Relaxed structures: Rb3TaS2Se2

In Rb3TaS2Se2, a fraction x of the Rb atoms was replaced by Cs. Every composition used one cell of 8 atoms with 3 of these sites, and the atoms and the lattice relaxed.

Rb3TaS2Se2 (Fmm2), relaxed in PBEsol (GPAW):
{"group": "Fmm2", "cell": {"a": 10.19, "b": 12.577, "c": 8.344}, "sites": [["Rb", "4a", 0, 0, 0.0027], ["Rb", "8b", 0.25, 0.25, 0.1065], ["S", "8d", 0.1779, 0, 0.669], ["Se", "8c", 0, 0.1628, 0.3519], ["Ta", "4a", 0, 0, 0.5081]]}

Rb3TaS2Se2 (Fmm2), relaxed in AM05 (VASP):
{"group": "Fmm2", "cell": {"a": 10.38, "b": 12.76, "c": 8.511}, "sites": [["Rb", "4a", 0, 0, 0.0001], ["Rb", "8b", 0.25, 0.25, 0.1109], ["S", "8d", 0.1745, 0, 0.6645], ["Se", "8c", 0, 0.1605, 0.3538], ["Ta", "4a", 0, 0, 0.507]]}

Rb3TaS2Se2 (Fmm2), relaxed in LAK (VASP):
{"group": "Fmm2", "cell": {"a": 10.375, "b": 12.707, "c": 8.487}, "sites": [["Rb", "4a", 0, 0, 0.0025], ["Rb", "8b", 0.25, 0.25, 0.1087], ["S", "8d", 0.176, 0, 0.6664], ["Se", "8c", 0, 0.1629, 0.3525], ["Ta", "4a", 0, 0, 0.5078]]}

Rb3TaS2Se2 (Fmm2), relaxed in MS0 (VASP):
{"group": "Fmm2", "cell": {"a": 10.44, "b": 12.756, "c": 8.523}, "sites": [["Rb", "4a", 0, 0, 0.0016], ["Rb", "8b", 0.25, 0.25, 0.1094], ["S", "8d", 0.1738, 0, 0.6647], ["Se", "8c", 0, 0.1606, 0.354], ["Ta", "4a", 0, 0, 0.5077]]}

Rb3TaS2Se2 (Fmm2), relaxed in LDA (SIESTA):
{"group": "Fmm2", "cell": {"a": 9.921, "b": 12.374, "c": 8.166}, "sites": [["Rb", "4a", 0, 0, 0.0037], ["Rb", "8b", 0.25, 0.25, 0.1044], ["S", "8d", 0.1813, 0, 0.6721], ["Se", "8c", 0, 0.165, 0.3502], ["Ta", "4a", 0, 0, 0.5084]]}

CsRb2TaS2Se2 (Fmm2), relaxed in PBEsol (GPAW):
{"group": "Fmm2", "cell": {"a": 10.211, "b": 12.518, "c": 8.683}, "sites": [["Cs", "4a", 0, 0, 0.9964], ["Rb", "8b", 0.25, 0.25, 0.1146], ["S", "8d", 0.1767, 0, 0.6604], ["Se", "8c", 0, 0.1648, 0.3572], ["Ta", "4a", 0, 0, 0.5047]]}

CsRb2TaS2Se2 (Fmm2), relaxed in AM05 (VASP):
{"group": "Fmm2", "cell": {"a": 10.394, "b": 12.705, "c": 8.873}, "sites": [["Cs", "4a", 0, 0, 0.9924], ["Rb", "8b", 0.25, 0.25, 0.1203], ["S", "8d", 0.1738, 0, 0.6553], ["Se", "8c", 0, 0.1623, 0.3591], ["Ta", "4a", 0, 0, 0.5037]]}

CsRb2TaS2Se2 (Fmm2), relaxed in LAK (VASP):
{"group": "Fmm2", "cell": {"a": 10.398, "b": 12.627, "c": 8.888}, "sites": [["Cs", "4a", 0, 0, 0.9951], ["Rb", "8b", 0.25, 0.25, 0.1182], ["S", "8d", 0.175, 0, 0.656], ["Se", "8c", 0, 0.1656, 0.359], ["Ta", "4a", 0, 0, 0.5041]]}

CsRb2TaS2Se2 (Fmm2), relaxed in MS0 (VASP):
{"group": "Fmm2", "cell": {"a": 10.454, "b": 12.701, "c": 8.905}, "sites": [["Cs", "4a", 0, 0, 0.9941], ["Rb", "8b", 0.25, 0.25, 0.119], ["S", "8d", 0.1731, 0, 0.6548], ["Se", "8c", 0, 0.1626, 0.3599], ["Ta", "4a", 0, 0, 0.5041]]}

CsRb2TaS2Se2 (Fmm2), relaxed in LDA (SIESTA):
{"group": "Fmm2", "cell": {"a": 9.952, "b": 12.285, "c": 8.489}, "sites": [["Cs", "4a", 0, 0, 0.9977], ["Rb", "8b", 0.25, 0.25, 0.112], ["S", "8d", 0.1793, 0, 0.6638], ["Se", "8c", 0, 0.1677, 0.3557], ["Ta", "4a", 0, 0, 0.5048]]}

Cs2RbTaS2Se2 (Fmm2), relaxed in PBEsol (GPAW):
{"group": "Fmm2", "cell": {"a": 10.536, "b": 13.222, "c": 8.345}, "sites": [["Cs", "8b", 0.25, 0.25, 0.1027], ["Rb", "4a", 0, 0, 0.0065], ["S", "8d", 0.1726, 0, 0.6706], ["Se", "8c", 0, 0.1533, 0.3511], ["Ta", "4a", 0, 0, 0.5104]]}

Cs2RbTaS2Se2 (Fmm2), relaxed in LDA (SIESTA):
{"group": "Fmm2", "cell": {"a": 10.213, "b": 13.04, "c": 8.162}, "sites": [["Cs", "8b", 0.25, 0.25, 0.1013], ["Rb", "4a", 0, 0, 0.0072], ["S", "8d", 0.1771, 0, 0.6733], ["Se", "8c", 0, 0.1546, 0.3492], ["Ta", "4a", 0, 0, 0.5109]]}

Cs3TaS2Se2 (Fmm2), relaxed in PBEsol (GPAW):
{"group": "Fmm2", "cell": {"a": 10.461, "b": 13.21, "c": 8.696}, "sites": [["Cs", "4a", 0, 0, 0.0011], ["Cs", "8b", 0.25, 0.25, 0.1109], ["S", "8d", 0.1731, 0, 0.6613], ["Se", "8c", 0, 0.1546, 0.3566], ["Ta", "4a", 0, 0, 0.5068]]}

Cs3TaS2Se2 (Fmm2), relaxed in MS0 (VASP):
{"group": "Fmm2", "cell": {"a": 10.764, "b": 13.42, "c": 8.902}, "sites": [["Cs", "4a", 0, 0, 0.0001], ["Cs", "8b", 0.25, 0.25, 0.1133], ["S", "8d", 0.1686, 0, 0.6571], ["Se", "8c", 0, 0.1522, 0.359], ["Ta", "4a", 0, 0, 0.5068]]}

Cs3TaS2Se2 (Fmm2), relaxed in LDA (SIESTA):
{"group": "Fmm2", "cell": {"a": 10.185, "b": 12.971, "c": 8.501}, "sites": [["Cs", "4a", 0, 0, 0.0018], ["Cs", "8b", 0.25, 0.25, 0.1088], ["S", "8d", 0.1762, 0, 0.6645], ["Se", "8c", 0, 0.1569, 0.355], ["Ta", "4a", 0, 0, 0.5071]]}
